Relaxed structures from a DFT study of these cases:
- P on Si's site in MoSi2 (I4/mmm)
- interstitial P in MoSi2 (I4/mmm)
- off-center P on Mo's site in MoSi2 (I4/mmm)

They can include metastable forms and reference structures, such as a clean host or a free molecule. Learned potentials proposed many of the starting structures, and made any amorphous part.

A periodic cell (Mo75PSi150), relaxed in r2SCAN:
226
Lattice="-16.0086 0 0 0 16.0086 0 -8.0043 8.0043 -11.7282" pbc="T T T"
Mo -20.774 11.235 -11.71
Mo -17.604 11.21 -11.724
Mo -14.413 11.21 -11.724
Mo -11.243 11.235 -11.71
Mo -20.8 14.41 -11.724
Mo -17.603 14.411 -11.723
Mo -14.414 14.411 -11.723
Mo -11.217 14.41 -11.724
Mo -20.804 17.6 -11.724
Mo -17.605 17.604 -11.724
Mo -14.412 17.604 -11.724
Mo -11.213 17.6 -11.724
Mo -8.004 17.595 -11.726
Mo -20.789 20.783 -11.711
Mo -17.603 20.801 -11.726
Mo -14.414 20.801 -11.726
Mo -11.228 20.783 -11.711
Mo -8.004 20.778 -11.714
Mo -20.779 23.976 -11.715
Mo -17.606 24.006 -11.727
Mo -14.411 24.006 -11.727
Mo -11.238 23.976 -11.715
Si -22.422 9.595 -10.438
Si -19.183 9.605 -10.427
Si -16.009 9.604 -10.438
Si -12.834 9.605 -10.427
Si -9.595 9.595 -10.438
Si -22.417 12.805 -10.441
Si -19.182 12.83 -10.424
Si -16.009 12.812 -10.433
Si -12.835 12.83 -10.424
Si -9.6 12.805 -10.441
Si -22.409 16.003 -10.437
Si -19.202 16.008 -10.432
Si -16.009 16.01 -10.431
Si -12.815 16.008 -10.432
Si -9.608 16.003 -10.437
Si -22.407 19.189 -10.429
Si -19.198 19.194 -10.429
Si -16.009 19.203 -10.435
Si -12.819 19.194 -10.429
Si -9.61 19.189 -10.429
Si -22.404 22.383 -10.418
Si -19.182 22.386 -10.425
Si -16.009 22.402 -10.438
Si -12.836 22.386 -10.425
Si -9.613 22.383 -10.418
Si -20.802 7.995 -9.104
Si -17.605 8.001 -9.103
Si -14.412 8.001 -9.103
Si -11.216 7.995 -9.104
Si -8.004 7.983 -9.112
Si -20.803 11.208 -9.104
Si -17.605 11.206 -9.101
Si -14.412 11.206 -9.101
Si -11.214 11.208 -9.104
Si -8.004 11.205 -9.122
Si -20.811 14.404 -9.105
Si -17.604 14.413 -9.097
Si -14.414 14.413 -9.097
Si -11.206 14.404 -9.105
Si -8.004 14.407 -9.108
Si -20.809 17.601 -9.101
Si -17.607 17.606 -9.1
Si -14.41 17.606 -9.1
Si -11.208 17.601 -9.101
Si -8.004 17.6 -9.103
Si -20.807 20.799 -9.1
Si -17.605 20.803 -9.102
Si -14.412 20.803 -9.102
Si -11.211 20.799 -9.1
Si -8.004 20.79 -9.098
Mo -19.211 6.403 -7.819
Mo -16.009 6.405 -7.818
Mo -12.806 6.403 -7.819
Mo -9.604 6.397 -7.823
Mo -6.404 6.397 -7.823
Mo -19.21 9.602 -7.821
Mo -16.009 9.605 -7.817
Mo -12.807 9.602 -7.821
Mo -9.605 9.599 -7.835
Mo -6.403 9.599 -7.835
Mo -19.208 12.805 -7.815
Mo -16.009 12.808 -7.808
Mo -12.809 12.805 -7.815
Mo -9.603 12.799 -7.828
Mo -6.406 12.799 -7.828
Mo -19.212 16.002 -7.816
Mo -16.009 16.012 -7.797
Mo -12.805 16.002 -7.816
Mo -9.605 16 -7.819
Mo -6.404 16 -7.819
Mo -19.213 19.209 -7.816
Mo -16.009 19.215 -7.816
Mo -12.804 19.209 -7.816
Mo -9.605 19.202 -7.816
Mo -6.404 19.202 -7.816
Si -17.617 4.812 -6.538
Si -14.401 4.812 -6.538
Si -11.199 4.802 -6.533
Si -8.004 4.797 -6.531
Si -4.809 4.802 -6.533
Si -17.612 8.007 -6.534
Si -14.405 8.007 -6.534
Si -11.198 8.005 -6.537
Si -8.004 8.001 -6.537
Si -4.811 8.005 -6.537
Si -17.613 11.199 -6.532
Si -14.405 11.199 -6.532
Si -11.198 11.197 -6.538
Si -8.004 11.2 -6.541
Si -4.811 11.197 -6.538
Si -17.611 14.408 -6.527
Si -14.406 14.408 -6.527
Si -11.203 14.403 -6.533
Si -8.004 14.401 -6.535
Si -4.806 14.403 -6.533
Si -17.618 17.612 -6.536
Si -14.399 17.612 -6.536
Si -11.201 17.606 -6.531
Si -8.004 17.602 -6.53
Si -4.808 17.606 -6.531
Si -19.233 6.426 -5.21
Si -16.009 6.428 -5.211
Si -12.784 6.426 -5.21
Si -9.597 6.407 -5.204
Si -6.411 6.407 -5.204
Si -19.221 9.598 -5.202
Si -16.009 9.6 -5.199
Si -12.796 9.598 -5.202
Si -9.6 9.601 -5.205
Si -6.408 9.601 -5.205
Si -19.235 12.775 -5.208
Si -16.009 12.782 -5.206
Si -12.782 12.775 -5.208
Si -9.599 12.797 -5.205
Si -6.41 12.797 -5.205
Si -19.219 16.011 -5.208
Si -16.009 16.043 -5.179
Si -12.799 16.011 -5.208
Si -9.601 16.002 -5.199
Si -6.408 16.002 -5.199
Si -19.224 19.223 -5.209
Si -16.009 19.234 -5.224
Si -12.793 19.223 -5.209
Si -9.6 19.208 -5.199
Si -6.409 19.208 -5.199
Mo -17.633 4.843 -3.925
Mo -14.384 4.843 -3.925
Mo -11.194 4.813 -3.914
Mo -8.004 4.804 -3.911
Mo -4.815 4.813 -3.914
Mo -17.615 8.01 -3.911
Mo -14.402 8.01 -3.911
Mo -11.197 8.006 -3.913
Mo -8.004 8.004 -3.914
Mo -4.811 8.006 -3.913
Mo -17.618 11.198 -3.909
Mo -14.399 11.198 -3.909
Mo -11.199 11.196 -3.913
Mo -8.004 11.199 -3.915
Mo -4.81 11.196 -3.913
Mo -17.623 14.388 -3.9
Mo -14.394 14.388 -3.9
Mo -11.205 14.393 -3.912
Mo -8.004 14.398 -3.912
Mo -4.804 14.393 -3.912
Mo -11.193 17.605 -3.907
Mo -8.004 17.605 -3.909
Mo -4.815 17.605 -3.907
Mo -17.672 17.663 -3.939
Mo -14.345 17.663 -3.939
Si -16.009 3.567 -2.663
Si -9.593 3.207 -2.625
Si -6.415 3.207 -2.625
Si -12.754 3.257 -2.648
Si -3.255 3.257 -2.648
Si -16.009 6.448 -2.626
Si -12.787 6.424 -2.624
Si -9.596 6.41 -2.623
Si -6.412 6.41 -2.623
Si -3.221 6.424 -2.624
Si -16.009 9.592 -2.62
Si -12.794 9.596 -2.622
Si -9.597 9.6 -2.623
Si -6.411 9.6 -2.623
Si -3.215 9.596 -2.622
Si -16.009 12.667 -2.602
Si -12.783 12.775 -2.623
Si -9.598 12.794 -2.625
Si -6.411 12.794 -2.625
Si -3.226 12.775 -2.623
Si -12.763 15.971 -2.644
Si -9.594 15.999 -2.627
Si -6.414 15.999 -2.627
Si -3.245 15.971 -2.644
P -16.009 15.309 -2.46
Si -16.009 17.375 -2.152
Si -11.152 1.599 -1.288
Si -8.004 1.598 -1.287
Si -4.856 1.599 -1.288
Si -14.359 4.845 -1.273
Si -11.18 4.819 -1.285
Si -8.004 4.808 -1.286
Si -4.829 4.819 -1.285
Si -1.65 4.845 -1.273
Si -14.398 8.006 -1.283
Si -11.195 8.005 -1.284
Si -8.004 8.006 -1.286
Si -4.814 8.005 -1.284
Si -1.61 8.006 -1.283
Si -14.387 11.174 -1.271
Si -11.191 11.19 -1.284
Si -8.004 11.196 -1.287
Si -4.818 11.19 -1.284
Si -1.622 11.174 -1.271
Si -11.179 14.387 -1.285
Si -8.004 14.395 -1.287
Si -4.83 14.387 -1.285
Si -14.02 1.633 -1.23
Si -1.988 1.633 -1.23
Si -14.304 14.313 -1.226
Si -1.705 14.313 -1.226
Mo -16.009 3.197 -0.054
Mo -16.009 6.398 -0.007
Mo -16.009 15.932 -0.007

A periodic cell (Mo75PSi150), relaxed in r2SCAN:
226
Lattice="-16.0086 0 0 0 16.0086 0 -8.0043 8.0043 -11.7282" pbc="T T T"
Mo -20.776 8.037 -11.712
Mo -17.606 8.01 -11.727
Mo -14.411 8.01 -11.727
Mo -11.242 8.037 -11.712
Mo -20.798 11.217 -11.723
Mo -17.603 11.215 -11.724
Mo -14.414 11.215 -11.724
Mo -11.219 11.217 -11.723
Mo -20.806 14.408 -11.725
Mo -17.605 14.408 -11.722
Mo -14.412 14.408 -11.722
Mo -11.211 14.408 -11.725
Mo -20.798 17.599 -11.723
Mo -17.603 17.601 -11.724
Mo -14.414 17.601 -11.724
Mo -11.219 17.599 -11.723
Mo -20.776 20.779 -11.712
Mo -17.606 20.805 -11.727
Mo -14.411 20.805 -11.727
Mo -11.242 20.779 -11.712
Si -22.408 9.614 -10.433
Si -19.179 9.633 -10.425
Si -16.009 9.615 -10.436
Si -12.838 9.633 -10.425
Si -9.609 9.614 -10.433
Si -22.409 12.813 -10.437
Si -19.202 12.815 -10.431
Si -16.009 12.813 -10.431
Si -12.815 12.815 -10.431
Si -9.608 12.813 -10.437
Si -22.409 16.003 -10.437
Si -19.202 16 -10.431
Si -16.009 16.003 -10.431
Si -12.815 16 -10.431
Si -9.608 16.003 -10.437
Si -22.408 19.201 -10.433
Si -19.179 19.182 -10.425
Si -16.009 19.201 -10.436
Si -12.838 19.182 -10.425
Si -9.609 19.201 -10.433
Si -22.4 22.412 -10.437
Si -19.179 22.412 -10.425
Si -16.009 22.412 -10.439
Si -12.838 22.412 -10.425
Si -9.617 22.412 -10.437
Si -20.801 8.012 -9.102
Si -17.604 8.007 -9.103
Si -14.413 8.007 -9.103
Si -11.216 8.012 -9.102
Si -8.004 8.013 -9.115
Si -20.809 11.211 -9.103
Si -17.603 11.215 -9.099
Si -14.414 11.215 -9.099
Si -11.208 11.211 -9.103
Si -8.004 11.214 -9.107
Si -20.81 14.408 -9.103
Si -17.608 14.408 -9.098
Si -14.41 14.408 -9.098
Si -11.207 14.408 -9.103
Si -8.004 14.408 -9.106
Si -20.809 17.604 -9.103
Si -17.603 17.601 -9.099
Si -14.414 17.601 -9.099
Si -11.208 17.604 -9.103
Si -8.004 17.601 -9.107
Si -20.801 20.804 -9.102
Si -17.604 20.808 -9.103
Si -14.413 20.808 -9.103
Si -11.216 20.804 -9.102
Si -8.004 20.803 -9.115
Mo -19.211 6.403 -7.823
Mo -16.009 6.403 -7.819
Mo -12.806 6.403 -7.823
Mo -9.603 6.403 -7.84
Mo -6.406 6.403 -7.84
Mo -19.21 9.605 -7.819
Mo -16.009 9.606 -7.815
Mo -12.807 9.605 -7.819
Mo -9.603 9.603 -7.828
Mo -6.405 9.603 -7.828
Mo -19.209 12.809 -7.809
Mo -16.009 12.809 -7.798
Mo -12.809 12.809 -7.809
Mo -9.605 12.807 -7.819
Mo -6.403 12.807 -7.819
Mo -19.209 16.007 -7.809
Mo -16.009 16.006 -7.798
Mo -12.809 16.007 -7.809
Mo -9.605 16.009 -7.819
Mo -6.403 16.009 -7.819
Mo -19.21 19.21 -7.819
Mo -16.009 19.209 -7.815
Mo -12.807 19.21 -7.819
Mo -9.603 19.212 -7.828
Mo -6.405 19.212 -7.828
Si -17.612 4.808 -6.535
Si -14.405 4.808 -6.535
Si -11.197 4.809 -6.539
Si -8.004 4.804 -6.54
Si -4.811 4.809 -6.539
Si -17.612 7.999 -6.535
Si -14.405 7.999 -6.535
Si -11.197 7.998 -6.539
Si -8.004 8.002 -6.54
Si -4.811 7.998 -6.539
Si -17.617 11.196 -6.535
Si -14.4 11.196 -6.535
Si -11.201 11.204 -6.534
Si -8.004 11.205 -6.535
Si -4.808 11.204 -6.534
Si -17.618 14.408 -6.523
Si -14.399 14.408 -6.523
Si -11.198 14.408 -6.531
Si -8.004 14.408 -6.532
Si -4.811 14.408 -6.531
Si -17.617 17.62 -6.535
Si -14.4 17.62 -6.535
Si -11.201 17.612 -6.534
Si -8.004 17.611 -6.535
Si -4.808 17.612 -6.534
Si -19.22 6.403 -5.202
Si -16.009 6.403 -5.199
Si -12.797 6.403 -5.202
Si -9.599 6.403 -5.207
Si -6.409 6.403 -5.207
Si -19.238 9.574 -5.213
Si -16.009 9.574 -5.213
Si -12.779 9.574 -5.213
Si -9.597 9.597 -5.207
Si -6.412 9.597 -5.207
Si -19.219 12.803 -5.204
Si -16.009 12.795 -5.201
Si -12.798 12.803 -5.204
Si -9.599 12.804 -5.201
Si -6.409 12.804 -5.201
Si -19.219 16.012 -5.204
Si -16.009 16.02 -5.201
Si -12.798 16.012 -5.204
Si -9.599 16.012 -5.201
Si -6.409 16.012 -5.201
Si -19.238 19.241 -5.213
Si -16.009 19.241 -5.213
Si -12.779 19.241 -5.213
Si -9.597 19.219 -5.207
Si -6.412 19.219 -5.207
Mo -17.615 4.806 -3.911
Mo -14.402 4.806 -3.911
Mo -11.197 4.809 -3.914
Mo -8.004 4.807 -3.916
Mo -4.811 4.809 -3.914
Mo -17.615 8.001 -3.911
Mo -14.402 8.001 -3.911
Mo -11.197 7.998 -3.914
Mo -8.004 8 -3.916
Mo -4.811 7.998 -3.914
Mo -17.642 11.17 -3.925
Mo -14.375 11.17 -3.925
Mo -11.195 11.193 -3.915
Mo -8.004 11.201 -3.913
Mo -4.813 11.193 -3.915
Mo -17.619 14.408 -3.866
Mo -14.398 14.408 -3.866
Mo -11.207 14.408 -3.906
Mo -8.004 14.408 -3.909
Mo -4.802 14.408 -3.906
Mo -17.642 17.645 -3.925
Mo -14.375 17.645 -3.925
Mo -11.195 17.623 -3.915
Mo -8.004 17.615 -3.913
Mo -4.813 17.623 -3.915
Si -12.747 12.74 -2.65
Si -3.262 12.74 -2.65
Si -12.747 16.075 -2.65
Si -3.262 16.075 -2.65
Si -12.783 3.233 -2.624
Si -9.595 3.214 -2.625
Si -6.413 3.214 -2.625
Si -3.226 3.233 -2.624
Si -16.009 3.268 -2.623
Si -16.009 6.403 -2.622
Si -12.796 6.403 -2.622
Si -9.598 6.403 -2.623
Si -6.411 6.403 -2.623
Si -3.213 6.403 -2.622
Si -16.009 9.539 -2.623
Si -12.783 9.574 -2.624
Si -9.595 9.593 -2.625
Si -6.413 9.593 -2.625
Si -3.226 9.574 -2.624
Si -16.009 12.338 -2.649
Si -9.592 12.796 -2.628
Si -6.417 12.796 -2.628
Si -9.592 16.02 -2.628
Si -6.417 16.02 -2.628
Si -16.009 16.478 -2.649
P -16.009 14.408 -1.955
Si -11.175 1.625 -1.285
Si -8.004 1.612 -1.287
Si -4.833 1.625 -1.285
Si -14.341 1.661 -1.259
Si -1.668 1.661 -1.259
Si -14.397 4.816 -1.282
Si -11.194 4.812 -1.284
Si -8.004 4.81 -1.287
Si -4.815 4.812 -1.284
Si -1.612 4.816 -1.282
Si -14.397 7.991 -1.282
Si -11.194 7.995 -1.284
Si -8.004 7.997 -1.287
Si -4.815 7.995 -1.284
Si -1.612 7.991 -1.282
Si -14.341 11.146 -1.259
Si -1.668 11.146 -1.259
Si -11.175 11.182 -1.285
Si -8.004 11.195 -1.287
Si -4.833 11.182 -1.285
Si -13.939 14.408 -1.26
Si -11.14 14.408 -1.287
Si -8.004 14.408 -1.287
Si -4.869 14.408 -1.287
Si -2.07 14.408 -1.26
Mo -16.009 3.201 -0.003
Mo 0 6.403 0
Mo -16.009 9.606 -0.003
Mo -16.009 12.797 -0.043
Mo -16.009 16.018 -0.043

A periodic cell (Mo74PSi150), relaxed in r2SCAN:
225
Lattice="-16.0086 0 0 0 16.0086 0 -8.0043 8.0043 -11.7282" pbc="T T T"
Mo -20.801 11.207 -11.724
Mo -11.217 11.207 -11.724
Mo -8.004 11.155 -11.712
Mo -8.004 14.38 -11.725
P -8.004 8.536 -11.232
Si -22.362 22.354 -10.49
Si -9.656 22.354 -10.49
Si -19.189 9.609 -10.436
Si -16.009 9.604 -10.442
Si -12.828 9.609 -10.436
Si -22.254 9.665 -10.355
Si -9.763 9.665 -10.355
Si -22.398 12.813 -10.431
Si -19.196 12.817 -10.442
Si -16.009 12.811 -10.44
Si -12.822 12.817 -10.442
Si -9.619 12.813 -10.431
Si -22.411 16.008 -10.442
Si -19.209 16.009 -10.442
Si -16.009 16.01 -10.439
Si -12.808 16.009 -10.442
Si -9.606 16.008 -10.442
Si -22.401 19.205 -10.443
Si -19.208 19.206 -10.444
Si -16.009 19.206 -10.441
Si -12.81 19.206 -10.444
Si -9.616 19.205 -10.443
Si -19.197 22.395 -10.437
Si -16.009 22.406 -10.441
Si -12.82 22.395 -10.437
Si -20.792 8.001 -9.112
Si -17.605 8.001 -9.103
Si -14.412 8.001 -9.103
Si -11.225 8.001 -9.112
Si -20.776 11.241 -9.078
Si -17.603 11.209 -9.104
Si -14.415 11.209 -9.104
Si -11.241 11.241 -9.078
Si -8.004 11.234 -9.078
Si -20.807 14.414 -9.105
Si -17.606 14.412 -9.105
Si -14.411 14.412 -9.105
Si -11.21 14.414 -9.105
Si -8.004 14.41 -9.103
Si -20.81 17.608 -9.109
Si -17.61 17.609 -9.106
Si -14.407 17.609 -9.106
Si -11.207 17.608 -9.109
Si -8.004 17.613 -9.108
Si -20.807 20.807 -9.113
Si -17.605 20.805 -9.106
Si -14.412 20.805 -9.106
Si -11.21 20.807 -9.113
Si -8.004 20.819 -9.13
Si -8.004 8.087 -8.972
Mo -9.595 6.423 -7.853
Mo -6.414 6.423 -7.853
Mo -19.21 6.401 -7.818
Mo -16.009 6.4 -7.818
Mo -12.807 6.401 -7.818
Mo -19.202 9.608 -7.814
Mo -16.009 9.604 -7.819
Mo -12.815 9.608 -7.814
Mo -9.635 9.633 -7.787
Mo -6.374 9.633 -7.787
Mo -19.205 12.813 -7.816
Mo -16.009 12.809 -7.818
Mo -12.812 12.813 -7.816
Mo -9.608 12.812 -7.813
Mo -6.4 12.812 -7.813
Mo -19.21 16.01 -7.819
Mo -16.009 16.01 -7.813
Mo -12.807 16.01 -7.819
Mo -9.604 16.01 -7.821
Mo -6.404 16.01 -7.821
Mo -19.211 19.21 -7.82
Mo -16.009 19.207 -7.816
Mo -12.806 19.21 -7.82
Mo -9.606 19.216 -7.823
Mo -6.403 19.216 -7.823
Si -17.609 4.798 -6.529
Si -14.408 4.798 -6.529
Si -11.206 4.805 -6.538
Si -8.004 4.81 -6.545
Si -4.803 4.805 -6.538
Si -17.607 8.002 -6.529
Si -14.41 8.002 -6.529
Si -11.217 8.008 -6.526
Si -8.004 8.028 -6.495
Si -4.791 8.008 -6.526
Si -17.606 11.206 -6.529
Si -14.411 11.206 -6.529
Si -11.22 11.216 -6.511
Si -8.004 11.217 -6.512
Si -4.789 11.216 -6.511
Si -17.607 14.411 -6.528
Si -14.41 14.411 -6.528
Si -11.209 14.412 -6.529
Si -8.004 14.413 -6.527
Si -4.8 14.412 -6.529
Si -17.61 17.609 -6.53
Si -14.407 17.609 -6.53
Si -11.203 17.613 -6.535
Si -8.004 17.613 -6.535
Si -4.805 17.613 -6.535
Si -19.207 6.399 -5.196
Si -16.009 6.398 -5.195
Si -12.81 6.399 -5.196
Si -9.608 6.405 -5.205
Si -6.4 6.405 -5.205
Si -19.205 9.604 -5.193
Si -16.009 9.602 -5.197
Si -12.812 9.604 -5.193
Si -9.615 9.615 -5.186
Si -6.394 9.615 -5.186
Si -19.207 12.809 -5.194
Si -16.009 12.8 -5.2
Si -12.81 12.809 -5.194
Si -9.606 12.81 -5.192
Si -6.402 12.81 -5.192
Si -19.219 16.008 -5.202
Si -16.009 16.005 -5.185
Si -12.798 16.008 -5.202
Si -9.603 16.01 -5.201
Si -6.405 16.01 -5.201
Si -19.212 19.208 -5.201
Si -16.009 19.207 -5.195
Si -12.805 19.208 -5.201
Si -9.603 19.213 -5.204
Si -6.405 19.213 -5.204
Mo -17.611 4.795 -3.907
Mo -14.406 4.795 -3.907
Mo -11.204 4.803 -3.913
Mo -8.004 4.809 -3.918
Mo -4.805 4.803 -3.913
Mo -17.608 7.998 -3.907
Mo -14.409 7.998 -3.907
Mo -11.207 8.001 -3.909
Mo -8.004 8.004 -3.911
Mo -4.801 8.001 -3.909
Mo -17.61 11.201 -3.913
Mo -14.407 11.201 -3.913
Mo -11.209 11.208 -3.905
Mo -8.004 11.209 -3.903
Mo -4.799 11.208 -3.905
Mo -17.614 14.404 -3.916
Mo -14.403 14.404 -3.916
Mo -11.201 14.406 -3.915
Mo -8.004 14.409 -3.91
Mo -4.808 14.406 -3.915
Mo -17.613 17.601 -3.901
Mo -14.404 17.601 -3.901
Mo -11.2 17.613 -3.917
Mo -8.004 17.613 -3.912
Mo -4.809 17.613 -3.917
Si -16.009 3.181 -2.612
Si -12.797 3.204 -2.628
Si -9.6 3.206 -2.627
Si -6.409 3.206 -2.627
Si -3.212 3.204 -2.628
Si -16.009 6.395 -2.621
Si -12.808 6.4 -2.621
Si -9.604 6.406 -2.624
Si -6.405 6.406 -2.624
Si -3.2 6.4 -2.621
Si -16.009 9.602 -2.623
Si -12.807 9.602 -2.622
Si -9.605 9.605 -2.62
Si -6.403 9.605 -2.62
Si -3.202 9.602 -2.622
Si -16.009 12.8 -2.623
Si -12.822 12.82 -2.615
Si -9.604 12.804 -2.62
Si -6.404 12.804 -2.62
Si -3.187 12.82 -2.615
Si -16.009 15.973 -2.62
Si -12.79 15.989 -2.628
Si -9.602 16.007 -2.626
Si -6.406 16.007 -2.626
Si -3.219 15.989 -2.628
Si -14.328 1.602 -1.315
Si -11.188 1.606 -1.299
Si -8.004 1.602 -1.29
Si -4.821 1.606 -1.299
Si -1.68 1.602 -1.315
Si -14.405 4.784 -1.284
Si -11.195 4.81 -1.291
Si -8.004 4.807 -1.291
Si -4.813 4.81 -1.291
Si -1.603 4.784 -1.284
Si -14.406 7.999 -1.287
Si -11.205 8.003 -1.288
Si -8.004 8.006 -1.288
Si -4.804 8.003 -1.288
Si -1.603 7.999 -1.287
Si -14.397 11.201 -1.297
Si -11.199 11.197 -1.29
Si -8.004 11.203 -1.287
Si -4.809 11.197 -1.29
Si -1.612 11.201 -1.297
Si -14.443 14.444 -1.267
Si -11.198 14.394 -1.295
Si -8.004 14.404 -1.288
Si -4.81 14.394 -1.295
Si -1.565 14.444 -1.267
Mo -9.603 3.205 -0.001
Mo -6.406 3.205 -0.001
Mo -12.807 6.397 0
Mo -9.603 6.405 -0.001
Mo -6.405 6.405 -0.001
Mo -3.202 6.397 0
Mo -12.807 9.596 -0.002
Mo -9.604 9.602 0.001
Mo -6.405 9.602 0.001
Mo -3.202 9.596 -0.002
Mo 0 9.61 -0.001
Mo -16.009 12.793 -0.01
Mo -12.789 12.786 -0.006
Mo -9.601 12.805 -0.001
Mo -6.408 12.805 -0.001
Mo -3.22 12.786 -0.006
Mo -12.767 15.997 -0.008
Mo -9.61 16.008 -0.002
Mo -6.398 16.008 -0.002
Mo -3.241 15.997 -0.008
